Relaxed structures: Pm-3m PrB6(111) on Fm-3m Cu(111)

3 cells of PrB6(111) on 16 of Cu(111), with [11-2] along [10-1]; the film is strained by −0.3% and −0.3% in the plane and +0.1% along its normal. The learned potential PET-MAD placed the film on the substrate, for up to three pairs of terminations. DFT then relaxed up to 6 Å on each side of the interface, with the rest of the substrate held and the rest of the film rigid, and the same atoms of each slab alone.

The interface (90 B, 96 Cu and 15 Pr atoms), relaxed in r2SCAN+rVV10:
201
Lattice="10.0957 0 0 -5.0479 8.7432 0 0 0 35.84" pbc="T T F"
Cu 1.262 0.724 6.649
Cu 3.787 0.724 6.649
Cu 6.31 0.724 6.649
Cu 8.834 0.724 6.649
Cu 0.001 2.909 6.649
Cu 2.524 2.909 6.649
Cu 5.048 2.909 6.649
Cu 7.572 2.909 6.649
Cu -1.261 5.095 6.649
Cu 1.262 5.095 6.649
Cu 3.786 5.095 6.649
Cu 6.31 5.095 6.649
Cu -2.523 7.281 6.649
Cu 0.001 7.281 6.649
Cu 2.525 7.281 6.649
Cu 5.048 7.281 6.649
Cu 0 1.452 8.676
Cu 2.524 1.452 8.676
Cu 5.048 1.452 8.676
Cu 7.572 1.452 8.676
Cu -1.262 3.638 8.676
Cu 1.262 3.638 8.676
Cu 3.786 3.638 8.676
Cu 6.31 3.638 8.676
Cu -2.524 5.824 8.676
Cu 0 5.824 8.676
Cu 2.524 5.824 8.676
Cu 5.048 5.824 8.676
Cu -3.786 8.009 8.676
Cu -1.262 8.009 8.676
Cu 1.262 8.009 8.676
Cu 3.786 8.009 8.676
Cu 0.005 0.002 10.709
Cu 2.529 0.002 10.709
Cu 5.053 0.002 10.709
Cu 7.577 0.002 10.709
Cu -1.257 2.188 10.709
Cu 1.267 2.188 10.709
Cu 3.791 2.188 10.709
Cu 6.315 2.188 10.709
Cu -2.519 4.374 10.709
Cu 0.005 4.374 10.709
Cu 2.529 4.374 10.709
Cu 5.053 4.374 10.709
Cu -3.781 6.559 10.709
Cu -1.257 6.559 10.709
Cu 1.267 6.559 10.709
Cu 3.791 6.559 10.709
Cu 6.311 0.722 12.737
Cu 2.518 2.91 12.748
Cu 5.062 2.921 12.735
Cu 7.595 2.901 12.734
Cu 2.547 7.272 12.745
Cu 1.276 0.716 12.763
Cu 3.799 0.715 12.756
Cu 8.854 0.729 12.754
Cu 0.02 2.913 12.759
Cu -1.244 5.11 12.75
Cu 1.274 5.098 12.799
Cu 3.793 5.103 12.762
Cu 6.312 5.104 12.752
Cu -2.523 7.285 12.762
Cu 0.009 7.273 12.76
Cu 5.066 7.29 12.767
Cu 0.065 1.447 14.808
Cu 2.547 1.436 14.807
Cu 7.558 1.413 14.763
Cu 5.059 1.492 14.769
Cu 3.772 3.618 14.763
Cu 6.375 3.624 14.758
Cu -1.235 3.666 14.759
Cu -2.514 5.82 14.809
Cu 5.049 5.85 14.817
Cu -1.264 7.974 14.808
Cu 1.308 7.974 14.755
Cu 3.812 8.016 14.807
Cu 1.281 3.627 14.873
Cu 0.018 5.818 14.877
Cu 2.554 5.824 14.87
Cu -3.766 7.999 14.876
Cu 5.095 0.005 16.661
Cu 8.823 2.172 16.656
Cu 5.097 4.315 16.665
Cu 0.011 0.026 16.906
Cu 3.834 2.158 16.864
Cu 6.343 2.165 16.874
Cu -2.502 4.34 16.862
Cu 0.011 4.318 16.92
Cu 2.601 4.358 16.902
Cu 6.308 6.51 16.918
Cu 1.262 6.566 16.915
Cu -2.466 8.715 16.911
Cu 2.538 8.742 16.859
Cu 1.324 2.163 16.956
Cu -1.261 6.516 16.952
Cu 3.798 6.58 16.955
B 2.468 1.308 18.684
B 2.461 3.035 18.682
B -1.105 5.082 18.683
B -2.592 5.944 18.687
B 2.453 7.146 18.685
B 3.948 8.009 18.682
B 7.525 0.098 18.916
B 3.917 2.179 18.921
B 7.513 4.249 18.91
Pr -0.493 2.163 19.387
Pr 4.663 5.019 19.392
Pr -0.371 8.08 19.395
B 1.779 0.138 19.683
B 1.776 4.212 19.676
B 0.259 5.088 19.674
B 1.777 5.967 19.681
B -3.27 7.128 19.677
B 5.309 8.005 19.677
B 6.83 1.292 19.803
B 5.298 2.177 19.806
B 6.828 3.059 19.807
B 0.759 0.135 21.146
B 0.762 4.213 21.144
B 2.283 5.084 21.145
B 0.761 5.966 21.144
B 5.815 7.124 21.145
B -2.764 8.003 21.147
B 5.818 1.304 21.243
B 7.325 2.174 21.244
B 5.814 3.046 21.246
Pr -2.082 5.106 21.547
Pr 2.936 2.176 21.551
Pr 2.963 7.988 21.551
B 5.14 0.131 22.181
B 0.101 1.292 22.158
B 8.678 2.178 22.186
B 0.1 3.057 22.154
B 5.139 4.218 22.186
B 3.615 5.094 22.158
B 5.145 5.973 22.155
B 0.097 7.119 22.157
B -1.432 8.005 22.158
B 4.126 0.132 23.599
B 9.193 1.303 23.6
B 0.614 2.176 23.588
B -0.902 3.059 23.598
B 4.122 4.23 23.6
B 5.646 5.102 23.599
B 4.128 5.98 23.589
B -0.922 7.123 23.59
B 0.598 7.992 23.599
Pr 6.322 2.179 24.062
Pr 1.274 5.093 24.062
Pr -3.774 8.007 24.062
B 8.504 0.14 24.575
B 3.464 1.307 24.575
B 1.948 2.173 24.575
B 3.456 3.054 24.575
B -1.584 4.222 24.575
B 6.996 5.088 24.575
B -1.592 5.969 24.575
B 3.464 7.136 24.575
B 1.948 8.002 24.575
B 7.494 0.139 26.017
B 2.45 1.3 26.017
B 3.967 2.18 26.019
B 2.447 3.053 26.017
B 7.498 4.215 26.017
B -1.081 5.094 26.019
B -2.601 5.968 26.017
B 2.45 7.129 26.017
B 3.967 8.009 26.019
Pr -0.408 2.172 26.451
Pr 4.64 5.087 26.451
Pr -0.408 8.001 26.451
B 1.772 0.128 26.997
B 6.819 1.312 26.997
B 5.321 2.178 26.999
B 6.82 3.042 26.997
B 1.771 4.226 26.997
B 0.273 5.092 26.999
B 1.772 5.956 26.997
B -3.277 7.14 26.997
B 5.321 8.006 26.999
B 0.779 0.117 28.482
B 5.827 1.318 28.478
B 7.312 2.177 28.478
B 5.827 3.032 28.482
B 0.779 4.233 28.478
B 2.264 5.092 28.478
B 0.779 5.946 28.482
B 5.827 7.147 28.478
B -2.784 8.006 28.478
Pr 2.949 2.171 28.809
Pr -2.099 5.085 28.809
Pr 2.949 8 28.809
B 5.106 0.065 29.227
B 0.054 1.372 29.225
B 8.758 2.176 29.222
B 0.058 2.979 29.227
B 5.102 4.287 29.225
B 3.71 5.091 29.222
B 5.106 5.894 29.227
B 0.054 7.201 29.225
B -1.338 8.005 29.222

The strained slab of Pm-3m PrB6(111) alone (90 B and 15 Pr atoms), relaxed in r2SCAN+rVV10:
105
Lattice="10.0957 0 0 -5.0479 8.7432 0 0 0 24" pbc="T T F"
B 7.531 0.067 6.825
B 2.483 1.363 6.831
B 3.885 2.171 6.826
B 2.483 2.982 6.825
B 7.531 4.278 6.831
B -1.163 5.085 6.826
B -2.565 5.896 6.825
B 2.483 7.192 6.831
B 3.885 8 6.826
Pr -0.418 2.166 7.33
Pr 4.63 5.081 7.33
Pr -0.418 7.995 7.33
B 1.771 0.129 7.633
B 6.819 1.301 7.627
B 5.31 2.172 7.627
B 6.819 3.044 7.633
B 1.771 4.216 7.627
B 0.262 5.086 7.627
B 1.771 5.958 7.633
B -3.277 7.13 7.627
B 5.31 8 7.627
B 0.758 0.132 9.091
B 5.809 1.293 9.089
B 7.328 2.169 9.09
B 5.806 3.046 9.091
B 0.761 4.207 9.089
B 2.28 5.084 9.09
B 0.758 5.96 9.091
B 5.809 7.121 9.089
B -2.768 7.998 9.09
Pr 2.954 2.178 9.598
Pr -2.094 5.092 9.598
Pr 2.954 8.006 9.598
B 5.143 0.137 10.083
B 0.093 1.285 10.083
B 8.659 2.171 10.083
B 0.095 3.052 10.083
B 5.141 4.2 10.083
B 3.611 5.085 10.083
B 5.142 5.966 10.083
B 0.093 7.114 10.083
B -1.436 8 10.083
B 4.127 0.135 11.513
B 9.171 1.294 11.512
B 0.599 2.168 11.512
B -0.921 3.05 11.513
B 4.123 4.208 11.512
B 5.647 5.082 11.512
B 4.127 5.964 11.513
B -0.924 7.123 11.512
B 0.599 7.997 11.512
Pr 6.315 2.17 11.984
Pr 1.267 5.084 11.984
Pr -3.781 7.998 11.984
B 8.497 0.131 12.496
B 3.457 1.299 12.497
B 1.941 2.165 12.497
B 3.449 3.046 12.496
B -1.591 4.213 12.497
B 6.989 5.079 12.497
B -1.599 5.96 12.496
B 3.457 7.127 12.497
B 1.941 7.993 12.497
B 7.487 0.13 13.939
B 2.443 1.291 13.939
B 3.96 2.171 13.94
B 2.44 3.045 13.939
B 7.491 4.206 13.939
B -1.088 5.086 13.94
B -2.608 5.959 13.939
B 2.443 7.12 13.939
B 3.96 8 13.94
Pr -0.415 2.164 14.373
Pr 4.633 5.078 14.373
Pr -0.415 7.992 14.373
B 1.765 0.119 14.919
B 6.812 1.303 14.919
B 5.314 2.169 14.921
B 6.813 3.033 14.919
B 1.764 4.217 14.919
B 0.266 5.083 14.921
B 1.765 5.948 14.919
B -3.284 7.132 14.919
B 5.314 7.998 14.921
B 0.772 0.109 16.404
B 5.82 1.31 16.4
B 7.305 2.169 16.4
B 5.82 3.023 16.404
B 0.772 4.224 16.4
B 2.257 5.083 16.4
B 0.772 5.938 16.404
B 5.82 7.138 16.4
B -2.791 7.997 16.4
Pr 2.942 2.162 16.731
Pr -2.106 5.077 16.731
Pr 2.942 7.991 16.731
B 5.099 0.056 17.149
B 0.047 1.363 17.146
B 8.751 2.168 17.144
B 0.051 2.971 17.149
B 5.095 4.278 17.146
B 3.703 5.082 17.144
B 5.099 5.885 17.149
B 0.047 7.192 17.146
B -1.345 7.997 17.144
